Relaxed structures: Co3Si7

In Co3Si7, one Si atom in 28 (4-fold site) was replaced by Ga, Ge or In. All runs used one cell of 40 atoms, in which the atoms and the lattice relaxed.

Co3Si7 (Im-3m), relaxed in r2SCAN (our DFT code):
{"group": "Im-3m", "cell": {"a": 7.909}, "sites": [["Co", "12e", 0, 0, 0.3427], ["Si", "12d", 0, 0.25, 0.5], ["Si", "16f", 0.1656, 0.1656, 0.1656]]}

Co3Si7 (Im-3m), relaxed in r2SCAN0 (VASP):
{"group": "Im-3m", "cell": {"a": 7.819}, "sites": [["Co", "12e", 0, 0, 0.3429], ["Si", "12d", 0, 0.25, 0.5], ["Si", "16f", 0.1656, 0.1656, 0.1656]]}

Ga substituting for Si (4-fold site) in Co3Si7 (Im-3m), 1 in 28, relaxed in r2SCAN (our DFT code):
{"group": "P-4m2", "cell": {"a": 7.896, "c": 7.977}, "sites": [["Co", "2g", 0, 0.5, 0.5949], ["Co", "2g", 0, 0.5, 0.9077], ["Co", "4j", 0, 0.1604, 0.2572], ["Co", "4k", 0.343, 0.5, 0.2494], ["Ga", "1a", 0, 0, 0], ["Si", "1b", 0.5, 0.5, 0], ["Si", "1c", 0.5, 0.5, 0.5], ["Si", "1d", 0, 0, 0.5], ["Si", "4j", 0, 0.2487, 0.7475], ["Si", "4k", 0.2491, 0.5, 0.7526], ["Si", "8l", 0.1644, 0.3335, 0.0863], ["Si", "8l", 0.1658, 0.3358, 0.4168]]}

Ga substituting for Si (4-fold site) in Co3Si7 (Im-3m), 1 in 28, relaxed in PBEsol (our DFT code):
{"group": "P-4m2", "cell": {"a": 7.891, "c": 7.965}, "sites": [["Co", "2g", 0, 0.5, 0.5948], ["Co", "2g", 0, 0.5, 0.9077], ["Co", "4j", 0, 0.1601, 0.2569], ["Co", "4k", 0.3431, 0.5, 0.2495], ["Ga", "1a", 0, 0, 0], ["Si", "1b", 0.5, 0.5, 0], ["Si", "1c", 0.5, 0.5, 0.5], ["Si", "1d", 0, 0, 0.5], ["Si", "4j", 0, 0.2488, 0.748], ["Si", "4k", 0.249, 0.5, 0.7522], ["Si", "8l", 0.1645, 0.3337, 0.0862], ["Si", "8l", 0.1657, 0.3358, 0.4168]]}

Ga substituting for Si (4-fold site) in Co3Si7 (Im-3m), 1 in 28, relaxed in r2SCAN+rVV10 (our DFT code):
{"group": "P-4m2", "cell": {"a": 7.884, "c": 7.964}, "sites": [["Co", "2g", 0, 0.5, 0.5949], ["Co", "2g", 0, 0.5, 0.9076], ["Co", "4j", 0, 0.1603, 0.2571], ["Co", "4k", 0.343, 0.5, 0.2494], ["Ga", "1a", 0, 0, 0], ["Si", "1b", 0.5, 0.5, 0], ["Si", "1c", 0.5, 0.5, 0.5], ["Si", "1d", 0, 0, 0.5], ["Si", "4j", 0, 0.2487, 0.7477], ["Si", "4k", 0.2491, 0.5, 0.7525], ["Si", "8l", 0.1644, 0.3335, 0.0863], ["Si", "8l", 0.1657, 0.3358, 0.4168]]}

Ge substituting for Si (4-fold site) in Co3Si7 (Im-3m), 1 in 28, relaxed in r2SCAN (our DFT code):
{"group": "P-4m2", "cell": {"a": 7.914, "c": 7.941}, "sites": [["Co", "2g", 0, 0.5, 0.5924], ["Co", "2g", 0, 0.5, 0.9067], ["Co", "4j", 0, 0.1587, 0.2533], ["Co", "4k", 0.343, 0.5, 0.2498], ["Ge", "1a", 0, 0, 0], ["Si", "1b", 0.5, 0.5, 0], ["Si", "1c", 0.5, 0.5, 0.5], ["Si", "1d", 0, 0, 0.5], ["Si", "4j", 0, 0.2509, 0.7454], ["Si", "4k", 0.2498, 0.5, 0.751], ["Si", "8l", 0.1657, 0.3348, 0.0848], ["Si", "8l", 0.1661, 0.335, 0.4157]]}

Ge substituting for Si (4-fold site) in Co3Si7 (Im-3m), 1 in 28, relaxed in PBEsol (our DFT code):
{"group": "P-4m2", "cell": {"a": 7.907, "c": 7.934}, "sites": [["Co", "2g", 0, 0.5, 0.5926], ["Co", "2g", 0, 0.5, 0.9068], ["Co", "4j", 0, 0.1586, 0.2533], ["Co", "4k", 0.343, 0.5, 0.2498], ["Ge", "1a", 0, 0, 0], ["Si", "1b", 0.5, 0.5, 0], ["Si", "1c", 0.5, 0.5, 0.5], ["Si", "1d", 0, 0, 0.5], ["Si", "4j", 0, 0.2508, 0.7461], ["Si", "4k", 0.2498, 0.5, 0.7508], ["Si", "8l", 0.1657, 0.3348, 0.0849], ["Si", "8l", 0.166, 0.335, 0.4157]]}

Ge substituting for Si (4-fold site) in Co3Si7 (Im-3m), 1 in 28, relaxed in r2SCAN+rVV10 (our DFT code):
{"group": "P-4m2", "cell": {"a": 7.902, "c": 7.929}, "sites": [["Co", "2g", 0, 0.5, 0.5925], ["Co", "2g", 0, 0.5, 0.9067], ["Co", "4j", 0, 0.1586, 0.2532], ["Co", "4k", 0.343, 0.5, 0.2498], ["Ge", "1a", 0, 0, 0], ["Si", "1b", 0.5, 0.5, 0], ["Si", "1c", 0.5, 0.5, 0.5], ["Si", "1d", 0, 0, 0.5], ["Si", "4j", 0, 0.2509, 0.7456], ["Si", "4k", 0.2498, 0.5, 0.751], ["Si", "8l", 0.1656, 0.3348, 0.0849], ["Si", "8l", 0.166, 0.335, 0.4157]]}

Ge substituting for Si (4-fold site) in Co3Si7 (Im-3m), 1 in 28, relaxed in HSE06 (our DFT code):
{"group": "P-4m2", "cell": {"a": 7.872, "c": 7.899}, "sites": [["Co", "2g", 0, 0.5, 0.5929], ["Co", "2g", 0, 0.5, 0.9067], ["Co", "4j", 0, 0.1585, 0.2536], ["Co", "4k", 0.3432, 0.5, 0.2498], ["Ge", "1a", 0, 0, 0], ["Si", "1b", 0.5, 0.5, 0], ["Si", "1c", 0.5, 0.5, 0.5], ["Si", "1d", 0, 0, 0.5], ["Si", "4j", 0, 0.2508, 0.746], ["Si", "4k", 0.2498, 0.5, 0.7511], ["Si", "8l", 0.1658, 0.3346, 0.0848], ["Si", "8l", 0.1662, 0.3349, 0.4159]]}

Ge substituting for Si (4-fold site) in Co3Si7 (Im-3m), 1 in 28, relaxed in r2SCAN0 (VASP):
{"group": "P-4m2", "cell": {"a": 7.823, "c": 7.849}, "sites": [["Co", "2g", 0, 0.5, 0.5931], ["Co", "2g", 0, 0.5, 0.907], ["Co", "4j", 0, 0.1585, 0.2537], ["Co", "4k", 0.3432, 0.5, 0.2498], ["Ge", "1a", 0, 0, 0], ["Si", "1b", 0.5, 0.5, 0], ["Si", "1c", 0.5, 0.5, 0.5], ["Si", "1d", 0, 0, 0.5], ["Si", "4j", 0, 0.2509, 0.7461], ["Si", "4k", 0.2498, 0.5, 0.7514], ["Si", "8l", 0.1657, 0.3346, 0.085], ["Si", "8l", 0.1661, 0.335, 0.416]]}

In substituting for Si (4-fold site) in Co3Si7 (Im-3m), 1 in 28, relaxed in r2SCAN (our DFT code):
{"group": "P-4m2", "cell": {"a": 7.905, "c": 8.062}, "sites": [["Co", "2g", 0, 0.5, 0.5955], ["Co", "2g", 0, 0.5, 0.9073], ["Co", "4j", 0, 0.164, 0.2645], ["Co", "4k", 0.3435, 0.5, 0.2488], ["In", "1a", 0, 0, 0], ["Si", "1b", 0.5, 0.5, 0], ["Si", "1c", 0.5, 0.5, 0.5], ["Si", "1d", 0, 0, 0.5], ["Si", "4j", 0, 0.2491, 0.7396], ["Si", "4k", 0.2485, 0.5, 0.7555], ["Si", "8l", 0.1648, 0.3345, 0.0876], ["Si", "8l", 0.167, 0.3374, 0.4177]]}

In substituting for Si (4-fold site) in Co3Si7 (Im-3m), 1 in 28, relaxed in PBEsol (our DFT code):
{"group": "P-4m2", "cell": {"a": 7.899, "c": 8.048}, "sites": [["Co", "2g", 0, 0.5, 0.5955], ["Co", "2g", 0, 0.5, 0.9072], ["Co", "4j", 0, 0.1637, 0.2639], ["Co", "4k", 0.3435, 0.5, 0.249], ["In", "1a", 0, 0, 0], ["Si", "1b", 0.5, 0.5, 0], ["Si", "1c", 0.5, 0.5, 0.5], ["Si", "1d", 0, 0, 0.5], ["Si", "4j", 0, 0.2491, 0.7407], ["Si", "4k", 0.2487, 0.5, 0.7545], ["Si", "8l", 0.165, 0.3345, 0.0876], ["Si", "8l", 0.167, 0.3373, 0.4177]]}

In substituting for Si (4-fold site) in Co3Si7 (Im-3m), 1 in 28, relaxed in r2SCAN+rVV10 (our DFT code):
{"group": "P-4m2", "cell": {"a": 7.893, "c": 8.049}, "sites": [["Co", "2g", 0, 0.5, 0.5955], ["Co", "2g", 0, 0.5, 0.9073], ["Co", "4j", 0, 0.1638, 0.2643], ["Co", "4k", 0.3435, 0.5, 0.2489], ["In", "1a", 0, 0, 0], ["Si", "1b", 0.5, 0.5, 0], ["Si", "1c", 0.5, 0.5, 0.5], ["Si", "1d", 0, 0, 0.5], ["Si", "4j", 0, 0.2491, 0.7398], ["Si", "4k", 0.2485, 0.5, 0.7553], ["Si", "8l", 0.1648, 0.3345, 0.0876], ["Si", "8l", 0.167, 0.3374, 0.4177]]}

In substituting for Si (4-fold site) in Co3Si7 (Im-3m), 1 in 28, relaxed in HSE06 (our DFT code):
{"group": "P-4m2", "cell": {"a": 7.861, "c": 8.025}, "sites": [["Co", "2g", 0, 0.5, 0.5957], ["Co", "2g", 0, 0.5, 0.9067], ["Co", "4j", 0, 0.1643, 0.2645], ["Co", "4k", 0.3438, 0.5, 0.2487], ["In", "1a", 0, 0, 0], ["Si", "1b", 0.5, 0.5, 0], ["Si", "1c", 0.5, 0.5, 0.5], ["Si", "1d", 0, 0, 0.5], ["Si", "4j", 0, 0.249, 0.7393], ["Si", "4k", 0.248, 0.5, 0.7552], ["Si", "8l", 0.1651, 0.3348, 0.0871], ["Si", "8l", 0.1672, 0.3373, 0.4177]]}
